Relaxed structures from a DFT study of these cases:
- an O vacancy with added N near the interface of amorphous HfO2 on amorphous InGa3Zn2O8
- an O vacancy near the interface of amorphous HfO2 on amorphous InGa3Zn2O8

They can include metastable forms and reference structures, such as a clean host or a free molecule. Learned potentials proposed many of the starting structures, and made any amorphous part.

A periodic cell (Ga30Hf40In10NO159Zn20, charge +1), relaxed in r2SCAN:
260
Lattice="11 0 0 0 11 0 0 0 25.96" pbc="T T T"
O 6.269 8.396 0.014
Ga 0.853 4.841 0.193
O 0.618 1.331 0.384
Ga 1.796 9.358 0.553
O 4.506 5.735 0.736
O 4.272 10.982 0.663
O 0.472 8.094 0.855
O 3.428 8.45 0.91
Zn 4.76 1.883 0.982
O 10.263 5.835 0.953
In 9.731 2.429 1.094
O 7.685 9.957 1.319
Zn 7.271 0.844 1.714
O 1.82 5.509 1.676
O 7.166 5.851 1.705
Zn 7.065 7.959 1.777
In 9.787 9.792 1.817
O 1.05 10.373 1.946
Ga 1.4 1.292 2.132
O 6.211 2.609 2.143
Zn 5.697 4.564 2.073
Ga 4.489 9.764 2.092
O 3.153 2.024 2.18
Ga 0.502 6.772 2.274
O 8.992 7.772 2.336
O 0.585 3.033 2.386
O 9.33 0.842 2.463
Ga 8.883 5.603 2.524
In 3.462 6.755 2.46
O 8.886 3.715 2.552
Zn 2.619 3.837 2.703
O 5.222 8.068 2.857
O 5.768 0.048 2.981
O 1.709 7.849 3.16
O 4.233 4.886 3.38
O 3.347 10.156 3.492
Zn 7.544 2.856 3.624
O 10.576 5.799 3.562
Zn 4.053 1.006 3.699
Ga 1.505 9.656 3.731
Ga 0.153 4.068 3.889
O 10.3 9.621 3.977
O 1.165 0.75 4.069
O 8.159 6.031 4.288
In 10.074 0.779 4.493
In 9.044 7.934 4.489
Ga 6.734 10.63 4.469
O 1.887 4.268 4.573
Ga 5.436 7.858 4.712
O 7.085 8.865 4.702
O 8.008 0.955 4.931
O 3.467 6.887 4.873
O 10.225 2.952 5.022
O 6.608 3.523 5.12
Ga 3.462 5.037 5.168
O 3.676 1.963 5.265
Ga 7.202 5.169 5.549
O 1.618 9.319 5.598
O 5.873 6.406 5.718
O 5.859 0.221 5.982
In 1.898 1.227 6.012
Ga 2.748 8.013 6.117
Zn 5.05 2.885 6.172
O 4.566 8.67 6.354
O 10.796 0.308 6.546
O 9.722 7.885 6.455
Zn 0.001 9.301 6.668
Ga 7.44 1.101 6.756
Ga 10.429 3.376 6.791
O 4.065 4.509 6.853
Ga 4.73 10.36 7.115
O 1.04 2.631 7.311
O 10.512 5.124 7.283
O 7.914 5.176 7.279
O 3.029 0.013 7.4
Zn 5.637 7.201 7.415
O 6.286 2.3 7.585
O 9.064 2.297 7.555
Ga 9.106 6.595 7.613
O 2.029 7.402 7.697
O 8.286 10.741 7.78
Ga 9.909 0.609 8.187
Zn 0.924 5.851 8.242
O 7.386 7.624 8.231
O 0.388 9.796 8.648
O 5.751 10.389 8.64
In 7.679 3.588 8.665
Ga 4.191 4.637 8.786
Ga 7.44 9.397 8.848
O 4.541 6.627 8.904
Ga 2.186 10.318 8.89
Zn 1.755 2.623 9.016
Zn 5.44 1.52 9.183
O 3.764 2.83 9.157
O 10.19 6.876 9.202
Ga 2.836 7.367 9.432
O 6.001 4.586 9.616
O 2.355 5.435 9.575
O 3.449 9.154 9.566
O 1.944 0.751 9.975
O 9.906 0.991 10.013
Ga 10.715 8.662 9.994
O 7.159 2.015 10.072
O 8.945 9.306 10.112
In 6.327 6.616 10.187
O 8.834 4.146 10.448
O 6.426 8.803 10.483
O 1.33 7.81 10.59
Ga 4.871 9.87 10.633
O 1.113 3.123 10.749
Ga 9.548 5.853 10.67
O 4.837 0.697 10.803
Ga 8.312 0.905 10.983
Zn 0.471 0.419 11.126
In 3.286 1.981 11.222
O 8.147 6.84 11.199
Ga 1.817 4.795 11.383
Zn 7.175 3.445 11.519
O 3.51 4.022 11.668
O 10.969 5.315 11.679
Ga 7.965 8.777 11.676
O 5.134 6.645 11.91
O 0.078 9.584 11.851
In 10.254 3.139 12.016
O 7.71 10.653 12.183
O 4.527 9.365 12.369
O 8.335 2.09 12.468
Ga 1.126 8.024 12.483
Ga 4.675 5.041 12.552
O 10.94 1.266 12.794
O 2.11 6.314 12.816
O 2.783 0.924 12.936
O 6.136 3.996 12.968
Zn 5.695 8.057 13.188
O 1.254 3.695 13.328
O 10.58 7.395 13.403
O 7.597 8.244 13.385
Zn 10.378 10.383 13.469
Zn 3.437 10.203 13.611
O 9.68 4.206 13.798
Hf 0.248 5.508 13.868
Hf 7.435 0.787 14.028
O 2.091 8.624 14.044
Hf 1.493 1.902 14.102
O 4.299 5.262 14.39
Zn 8.924 7.436 14.552
N 5.75 2.025 14.709
Hf 3.165 6.938 14.715
O 8.939 10.655 14.732
O 4.919 7.967 14.963
Hf 5.771 4.076 15.096
O 0.56 10.86 15.051
O 8.443 2.122 15.314
O 6.136 10.625 15.273
O 1.661 5.67 15.367
O 2.944 2.374 15.511
O 3.305 10.519 15.516
O 7.377 5.088 15.581
O 10.085 5.939 15.615
O 0.285 2.275 15.723
Hf 9.172 4.058 15.817
Hf 9.915 0.852 16.108
Hf 4.532 0.974 16.116
O 7.952 7.888 16.166
Hf 1.546 9.475 16.163
Hf 6.171 8.871 16.432
O 2.688 7.687 16.601
O 10.983 8.115 16.694
O 5.404 3.991 17.053
O 10.954 4.14 17.091
Hf 0.686 6.219 17.086
Hf 1.791 3.002 17.154
O 10.148 10.388 17.497
O 5.91 1.216 17.595
O 5.474 7.197 17.551
O 8.431 4.279 17.713
Hf 9.139 8.509 17.749
Hf 6.862 5.645 17.827
O 9.483 1.84 17.88
O 3.473 1.911 17.907
O 4.944 9.721 17.93
O 7.498 9.724 17.892
O 2.157 10.12 17.884
O 2.183 4.834 18.016
Hf 3.676 8.091 18.439
O 1.009 1.775 18.537
O 8.236 6.868 18.695
Hf 5.259 2.857 18.805
Hf 10.035 3.657 18.918
O 10.742 5.783 18.914
O 1.649 7.527 18.985
Hf 6.402 10.953 19.222
Hf 10.065 0.429 19.251
Hf 2.664 0.516 19.327
O 6.076 4.783 19.435
O 10.133 8.455 19.549
O 3.833 6.467 19.675
O 6.906 2.103 19.782
Hf 1.772 5.63 19.925
O 4.62 0.939 19.987
O 3.243 9.431 20.091
O 8.355 10.817 20.121
O 0.769 10.799 20.179
O 0.719 3.906 20.318
O 8.838 4.542 20.273
O 4.182 3.451 20.438
O 9.847 2.092 20.46
Hf 9.46 6.516 20.46
Hf 0.964 8.783 20.524
O 6.13 9.759 20.925
O 2.35 1.624 21.127
Hf 4.735 5.333 21.19
Hf 7.595 3.261 21.285
O 0.405 6.8 21.274
O 8.046 7.698 21.322
Hf 0.542 2.299 21.539
O 2.653 5.598 21.747
Hf 8.093 9.642 21.81
Hf 4.36 9.054 21.866
O 10.262 9.476 21.938
Hf 4.195 2.019 22.008
O 6.631 4.907 21.992
O 5.286 7.189 22.017
O 2.277 8.444 22.155
O 6.214 2.143 22.498
O 9.134 5.733 22.484
O 4.213 10.97 22.52
O 8.692 2.814 22.929
O 4.231 3.978 22.906
Hf 7.229 6.686 22.952
O 0.468 3.483 23.13
Hf 1.621 6.767 23.084
O 0.418 0.938 23.231
O 7.174 8.72 23.487
O 8.656 10.771 23.491
Hf 10.653 10.154 23.747
Hf 9.648 4.376 23.867
O 3.158 1.719 24.02
O 0.322 8.206 23.977
O 4.266 8.925 24.016
Hf 7.092 2.2 24.402
O 3.089 6.359 24.412
O 0.299 5.79 24.518
O 5.78 5.967 24.466
Hf 3.911 10.863 24.558
O 6.056 0.315 24.687
Hf 1.258 2.176 24.67
O 8.449 6.607 24.746
Hf 4.129 4.479 24.794
O 8.016 3.935 25.047
O 1.906 10.297 24.953
Hf 7.483 9.959 25.143
O 5.414 3.002 25.404
Hf 10.175 7.354 25.398
Hf 4.618 7.456 25.356
O 10.658 3.493 25.526
O 2.317 3.819 25.48
O 9.583 9.418 25.502
Zn 7.188 5.484 25.805
O 8.189 1.282 25.893

A periodic cell (Ga30Hf40In10NO159Zn20, charge +2, net moment 1 μB), relaxed in r2SCAN:
260
Lattice="11 0 0 0 11 0 0 0 25.96" pbc="T T T"
O 6.341 8.312 -0.002
Ga 0.857 4.792 0.253
O 0.636 1.296 0.352
Ga 1.833 9.299 0.552
O 4.532 5.686 0.717
O 4.287 10.961 0.665
O 0.618 7.941 0.771
O 3.489 8.421 0.906
Zn 4.776 1.861 1.003
O 10.265 5.775 0.974
In 9.713 2.422 1.079
O 7.67 9.937 1.335
Zn 7.269 0.832 1.72
O 1.848 5.481 1.713
O 7.196 5.844 1.706
Zn 7.102 7.942 1.804
In 9.78 9.823 1.824
O 1.033 10.325 1.907
Ga 1.407 1.279 2.1
O 6.229 2.598 2.143
Zn 5.745 4.551 2.126
Ga 4.518 9.75 2.099
O 3.163 2.011 2.171
O 0.6 3.036 2.338
Ga 0.518 6.757 2.285
O 9.088 7.782 2.288
O 9.334 0.851 2.456
Ga 8.909 5.568 2.526
In 3.473 6.759 2.469
O 8.894 3.688 2.563
Zn 2.675 3.819 2.723
O 5.25 8.061 2.857
O 5.767 0.044 2.991
O 1.708 7.851 3.164
O 4.263 4.913 3.388
O 3.345 10.145 3.467
Zn 7.564 2.815 3.643
O 10.593 5.783 3.573
Zn 4.05 0.986 3.702
Ga 1.501 9.662 3.716
Ga 0.202 4.061 3.86
O 1.181 0.755 4.021
O 10.32 9.646 3.974
O 8.163 6.081 4.248
In 10.091 0.806 4.476
In 9.089 7.952 4.461
Ga 6.759 10.65 4.47
O 1.923 4.271 4.573
Ga 5.471 7.891 4.711
O 7.127 8.887 4.678
O 8.015 1.006 4.906
O 3.486 6.925 4.874
O 10.292 2.958 5.012
O 6.595 3.584 5.072
O 3.683 1.974 5.247
Ga 3.479 5.079 5.175
Ga 7.214 5.213 5.509
O 1.656 9.37 5.589
O 5.89 6.445 5.724
O 5.888 0.243 5.98
In 1.911 1.228 5.992
Zn 5.051 2.922 6.137
Ga 2.794 8.073 6.111
O 9.757 7.92 6.432
O 4.608 8.715 6.358
O 10.831 0.317 6.491
Ga 7.444 1.153 6.746
Zn 0.048 9.317 6.67
Ga 10.49 3.419 6.772
O 4.076 4.548 6.86
Ga 4.769 10.404 7.137
O 7.943 5.25 7.231
O 1.05 2.601 7.339
O 10.553 5.161 7.28
O 3.069 0.064 7.409
Zn 5.683 7.25 7.419
O 9.088 2.346 7.483
O 6.287 2.369 7.541
Ga 9.137 6.65 7.598
O 2.08 7.476 7.701
O 8.316 10.8 7.76
Ga 9.957 0.677 8.1
Zn 0.961 5.934 8.204
O 7.414 7.681 8.253
In 7.718 3.652 8.573
O 0.458 9.843 8.634
O 5.786 10.465 8.662
Ga 4.231 4.703 8.784
Ga 7.463 9.467 8.848
O 4.59 6.674 8.919
Ga 2.241 10.382 8.908
Zn 1.812 2.654 9.03
Zn 5.434 1.6 9.193
O 3.795 2.929 9.222
O 10.24 6.953 9.171
Ga 2.879 7.451 9.439
O 2.393 5.528 9.556
O 3.51 9.224 9.592
O 6.074 4.643 9.659
O 10.027 1.065 9.906
O 7.219 2.067 9.945
O 2.017 0.807 10.014
Ga 10.76 8.724 9.974
O 8.988 9.362 10.077
In 6.361 6.701 10.213
O 8.892 4.25 10.348
O 6.451 8.882 10.523
Ga 9.588 5.942 10.635
O 1.374 7.905 10.619
Ga 4.899 9.974 10.697
Ga 8.422 1.004 10.797
O 1.141 3.216 10.751
O 4.87 0.809 10.874
Zn 0.518 0.442 11.111
O 8.198 6.92 11.22
In 3.29 2.057 11.323
Zn 7.134 3.597 11.324
Ga 1.85 4.915 11.304
O 0.04 5.447 11.641
Ga 8.025 8.844 11.661
O 3.462 4.104 11.771
In 10.291 3.265 11.945
O 0.053 9.638 11.88
O 5.224 6.67 11.971
O 7.834 10.775 12.037
O 8.384 2.257 12.268
O 4.53 9.474 12.429
Ga 1.136 8.123 12.523
Ga 4.719 5.072 12.601
O 10.823 1.279 12.697
O 2.143 6.398 12.847
O 6.053 3.795 12.881
O 2.603 1.038 13.019
Zn 5.732 8.158 13.2
O 1.085 3.696 13.416
O 7.652 8.4 13.41
Zn 10.207 10.487 13.42
O 10.588 7.491 13.453
Hf 7.402 1.094 13.638
O 9.54 4.47 13.621
Zn 3.376 10.32 13.625
Hf 0.265 5.598 13.831
O 2.099 8.686 14.104
Hf 1.196 1.892 14.173
N 5.357 1.367 14.348
O 4.458 5.311 14.449
Zn 8.884 7.414 14.537
O 8.67 10.912 14.646
Hf 3.221 6.959 14.719
O 5.863 0.243 14.978
O 7.688 2.583 15.021
Hf 5.936 3.864 14.956
O 4.945 8.137 14.994
O 0.392 10.925 15.142
O 10.404 2.321 15.272
O 1.695 5.746 15.338
Hf 9.203 4.002 15.605
O 7.218 5.148 15.61
O 10.11 5.895 15.611
O 3.224 10.613 15.562
O 2.447 2.3 15.748
Hf 9.684 0.723 16.164
Hf 1.543 9.525 16.203
Hf 4.276 1.167 16.279
O 7.926 7.719 16.264
O 5.011 3.19 16.568
O 2.7 7.728 16.63
Hf 6.118 8.679 16.583
O 10.973 8.094 16.697
O 0.084 4.005 16.996
Hf 0.697 6.201 17.051
Hf 1.846 3.092 17.478
O 8.59 4.317 17.528
O 5.463 7.083 17.514
O 10.262 10.359 17.541
O 5.78 0.993 17.635
Hf 7.109 5.738 17.646
O 7.564 9.788 17.75
Hf 9.204 8.51 17.78
O 9.282 1.755 17.867
O 2.19 10.148 17.929
O 3.39 1.863 18.13
O 2.251 4.981 18.051
O 5.012 9.513 18.117
Hf 3.631 8.012 18.516
O 0.785 1.786 18.568
O 8.274 6.914 18.741
Hf 5.324 2.756 18.757
Hf 10.02 3.586 18.819
O 6.078 4.604 18.824
O 10.736 5.742 18.854
O 1.631 7.548 19.05
Hf 10.079 0.425 19.28
Hf 6.416 10.863 19.27
Hf 2.697 0.398 19.483
O 10.145 8.445 19.573
O 6.94 2.013 19.768
O 3.826 6.428 19.769
Hf 1.726 5.656 19.97
O 4.653 0.852 20.079
O 8.782 4.487 20.127
O 8.379 10.725 20.124
O 0.733 3.873 20.217
O 3.221 9.404 20.156
O 0.772 10.803 20.258
O 4.38 3.433 20.449
Hf 9.461 6.429 20.45
O 9.789 2.095 20.485
Hf 0.926 8.77 20.616
O 6.159 9.691 20.994
O 2.372 1.694 21.125
Hf 7.663 3.174 21.28
Hf 4.636 5.29 21.331
O 0.378 6.76 21.295
O 8.089 7.639 21.329
Hf 0.531 2.307 21.537
O 6.621 4.867 21.805
O 2.579 5.502 21.799
Hf 8.133 9.576 21.85
Hf 4.371 9.004 21.924
Hf 4.243 1.978 22.026
O 10.299 9.445 21.971
O 5.294 7.139 22.073
O 2.284 8.372 22.198
O 9.109 5.58 22.388
O 6.249 2.106 22.494
O 4.186 10.932 22.532
O 4.231 3.944 22.943
Hf 7.248 6.604 22.921
O 8.69 2.789 22.979
O 0.46 3.485 23.108
O 0.437 0.917 23.209
Hf 1.606 6.709 23.152
O 7.272 8.618 23.522
O 8.692 10.719 23.517
Hf 10.69 10.13 23.793
Hf 9.618 4.385 23.931
O 3.169 1.69 24.035
O 0.281 8.151 23.977
O 4.308 8.899 24.038
Hf 7.112 2.141 24.418
O 5.825 5.895 24.447
O 3.126 6.329 24.407
O 0.307 5.75 24.558
Hf 3.909 10.837 24.58
O 6.067 0.253 24.666
Hf 1.262 2.17 24.653
O 8.543 6.391 24.67
Hf 4.142 4.434 24.86
O 1.908 10.227 24.936
O 8.029 3.842 25.137
Hf 7.5 9.925 25.172
O 5.422 2.941 25.4
Hf 10.174 7.32 25.441
Hf 4.674 7.411 25.36
O 10.673 3.454 25.519
O 2.322 3.794 25.5
O 9.616 9.377 25.551
Zn 7.197 5.43 25.82
O 8.206 1.2 25.881

A periodic cell (Ga30Hf40In10NO159Zn20, charge +3), relaxed in r2SCAN:
260
Lattice="11 0 0 0 11 0 0 0 25.96" pbc="T T T"
O 6.335 8.373 0.001
Ga 0.833 4.847 0.267
O 0.635 1.341 0.359
O 4.428 5.846 0.62
Ga 1.823 9.358 0.555
O 4.305 0.026 0.671
O 0.602 7.998 0.793
O 3.487 8.505 0.877
O 10.256 5.833 0.98
Zn 4.814 1.925 1.059
In 9.726 2.441 1.107
O 7.683 9.974 1.345
O 1.839 5.497 1.723
Zn 7.282 0.839 1.773
O 7.133 5.809 1.797
Zn 7.064 7.959 1.822
In 9.775 9.84 1.855
O 1.024 10.364 1.927
Ga 1.416 1.298 2.121
Ga 4.507 9.775 2.096
O 3.169 2.035 2.183
O 6.314 2.519 2.23
Ga 0.548 6.786 2.305
O 9.032 7.791 2.292
O 0.601 3.041 2.368
In 3.515 6.752 2.42
O 9.341 0.88 2.51
Ga 8.913 5.618 2.531
O 8.936 3.73 2.587
Zn 2.645 3.832 2.733
Zn 5.98 4.414 2.658
O 5.236 8.071 2.865
O 5.765 0.012 3.022
O 1.767 7.872 3.141
O 4.245 4.902 3.385
O 3.344 10.18 3.467
O 10.609 5.822 3.581
Zn 4.083 1.006 3.701
Ga 1.532 9.664 3.729
Zn 7.8 2.702 3.762
Ga 0.162 4.074 3.877
O 10.323 9.628 3.984
O 1.198 0.763 4.056
O 8.197 6.073 4.282
In 10.126 0.764 4.533
In 9.082 7.949 4.49
Ga 6.748 10.63 4.502
O 1.895 4.256 4.592
Ga 5.454 7.872 4.726
O 7.12 8.869 4.691
O 6.54 3.68 4.861
O 3.497 6.897 4.878
O 8.033 0.982 4.958
O 10.214 2.964 5.015
O 3.734 2.006 5.239
Ga 3.458 5.054 5.186
Ga 7.237 5.213 5.538
O 1.65 9.323 5.593
O 5.915 6.442 5.742
O 5.908 0.206 6.031
In 1.966 1.26 5.993
Zn 5.121 2.935 6.12
Ga 2.787 8.028 6.119
O 4.6 8.678 6.377
O 10.86 0.299 6.535
O 9.753 7.888 6.46
Zn 0.051 9.281 6.68
Ga 7.468 1.078 6.815
Ga 10.467 3.383 6.788
O 4.114 4.531 6.857
Ga 4.771 10.354 7.166
O 1.08 2.637 7.3
O 10.533 5.124 7.302
O 7.945 5.174 7.252
O 3.076 0.048 7.389
Zn 5.684 7.211 7.45
O 9.112 2.288 7.545
O 6.336 2.359 7.53
Ga 9.135 6.605 7.623
O 2.068 7.409 7.696
O 8.343 10.731 7.806
Ga 9.982 0.606 8.161
Zn 0.957 5.869 8.223
O 7.435 7.612 8.269
In 7.739 3.6 8.646
O 0.43 9.8 8.648
O 5.808 10.407 8.686
Ga 4.247 4.653 8.793
Ga 7.487 9.385 8.882
Ga 2.222 10.342 8.868
Zn 1.803 2.624 9.004
O 4.605 6.624 8.953
Zn 5.45 1.554 9.207
O 3.81 2.865 9.184
O 10.239 6.896 9.206
Ga 2.877 7.394 9.425
O 3.504 9.171 9.49
O 2.407 5.463 9.552
O 6.077 4.565 9.688
O 1.998 0.767 9.965
O 10.018 1.017 9.97
O 7.208 2.008 10.007
Ga 10.768 8.662 9.999
O 8.996 9.302 10.129
In 6.359 6.6 10.268
O 8.89 4.185 10.426
O 6.45 8.789 10.534
O 1.394 7.844 10.623
Ga 4.884 9.881 10.626
Ga 9.605 5.886 10.684
O 1.204 3.151 10.761
O 4.836 0.712 10.867
Ga 8.409 0.932 10.864
Zn 0.555 0.398 11.129
In 3.289 2.038 11.248
Ga 1.908 4.86 11.322
O 8.203 6.852 11.258
Zn 7.155 3.495 11.454
O 0.079 5.343 11.632
O 3.542 4.06 11.742
Ga 8.014 8.768 11.697
In 10.324 3.181 11.941
O 0.115 9.6 11.895
O 5.285 6.485 12.059
O 7.823 10.69 12.095
O 8.407 2.157 12.35
O 4.392 9.268 12.309
Ga 1.153 8.064 12.524
O 10.884 1.236 12.732
Ga 4.764 4.911 12.735
O 2.178 6.326 12.856
O 2.655 1.089 12.977
O 6.098 3.64 13.069
Zn 5.672 8.063 13.155
O 10.534 7.383 13.313
O 1.168 3.671 13.432
O 7.589 8.333 13.439
Zn 10.294 10.431 13.436
Zn 3.827 10.622 13.459
O 9.599 4.384 13.626
Hf 7.472 0.94 13.758
Hf 0.286 5.548 13.812
Hf 1.276 1.871 14.177
O 1.925 8.477 14.232
N 5.404 0.738 14.265
Zn 8.844 7.286 14.454
O 4.426 5.118 14.585
Hf 3.197 6.869 14.741
O 8.803 10.785 14.694
O 4.934 7.956 14.968
O 4.934 1.812 15.108
Hf 5.938 3.762 15.145
O 6.124 10.788 15.145
O 7.724 2.456 15.169
O 0.411 10.916 15.165
O 10.476 2.334 15.288
O 7.356 5.167 15.342
O 3.245 10.408 15.311
O 1.676 5.667 15.378
Hf 9.214 3.987 15.594
O 10.098 5.925 15.576
O 2.371 2.094 15.9
Hf 1.572 9.497 16.056
Hf 9.713 0.766 16.168
O 7.854 7.705 16.239
Hf 6.096 8.903 16.366
Hf 3.987 0.624 16.675
O 2.677 7.707 16.678
O 10.935 8.161 16.715
O 0.004 4.049 17.032
Hf 0.65 6.258 17.025
O 5.72 4.189 17.255
Hf 7.109 5.935 17.272
Hf 1.764 3.123 17.477
O 8.5 4.442 17.499
O 5.501 7.288 17.568
O 10.164 10.428 17.616
O 5.771 1.153 17.674
O 4.766 9.765 17.659
O 2.314 10.653 17.665
Hf 9.139 8.557 17.795
O 7.456 9.797 17.822
O 9.32 1.862 17.88
O 2.198 5.019 18.059
O 3.44 2.097 18.207
Hf 3.697 8.031 18.481
O 0.825 1.849 18.688
O 8.206 6.921 18.67
Hf 5.331 2.825 18.757
Hf 9.916 3.71 18.831
O 10.691 5.845 18.834
O 1.66 7.657 19.058
Hf 6.496 0.04 19.315
Hf 10.104 0.556 19.3
Hf 2.66 0.548 19.545
O 10.07 8.478 19.578
O 6.97 2.175 19.78
O 3.857 6.464 19.778
Hf 1.69 5.742 19.942
O 3.306 9.53 20.02
O 4.663 0.995 20.098
O 8.632 4.593 20.085
O 0.623 4.012 20.231
O 0.806 10.823 20.224
O 8.392 10.867 20.156
O 4.604 3.666 20.436
Hf 9.386 6.502 20.421
O 9.758 2.218 20.527
Hf 0.864 8.807 20.616
O 6.159 9.803 20.942
O 2.378 1.897 21.122
O 0.319 6.834 21.284
O 8.065 7.717 21.336
Hf 7.657 3.294 21.38
Hf 4.56 5.443 21.492
Hf 0.506 2.472 21.565
O 6.583 4.99 21.83
O 2.492 5.542 21.782
Hf 4.349 9.127 21.889
Hf 8.141 9.655 21.865
O 10.286 9.53 21.967
Hf 4.253 2.091 22.058
O 5.28 7.281 22.1
O 2.282 8.437 22.113
O 9.069 5.605 22.386
O 4.165 0.047 22.513
O 6.245 2.21 22.529
O 4.181 4.016 22.985
Hf 7.256 6.682 22.96
O 8.677 2.867 23.056
O 0.441 3.595 23.147
Hf 1.559 6.783 23.141
O 0.434 1.007 23.191
O 7.291 8.7 23.532
O 8.699 10.793 23.525
Hf 10.693 10.217 23.805
O 3.162 1.765 24.042
Hf 9.581 4.481 24.005
O 0.268 8.23 23.975
O 4.281 9.014 23.997
O 3.132 6.417 24.3
O 5.829 5.964 24.439
Hf 7.105 2.213 24.482
O 0.294 5.83 24.575
Hf 3.906 10.924 24.6
O 6.065 0.324 24.663
Hf 1.253 2.233 24.667
O 8.531 6.428 24.704
Hf 4.12 4.52 24.937
O 1.89 10.302 24.939
O 8.01 3.909 25.213
Hf 7.504 10.003 25.196
Hf 4.66 7.508 25.314
O 5.407 3.02 25.447
O 10.659 3.504 25.541
O 2.299 3.863 25.509
Hf 10.162 7.395 25.461
O 9.621 9.449 25.558
O 8.213 1.235 25.894
Zn 7.1 5.456 25.899
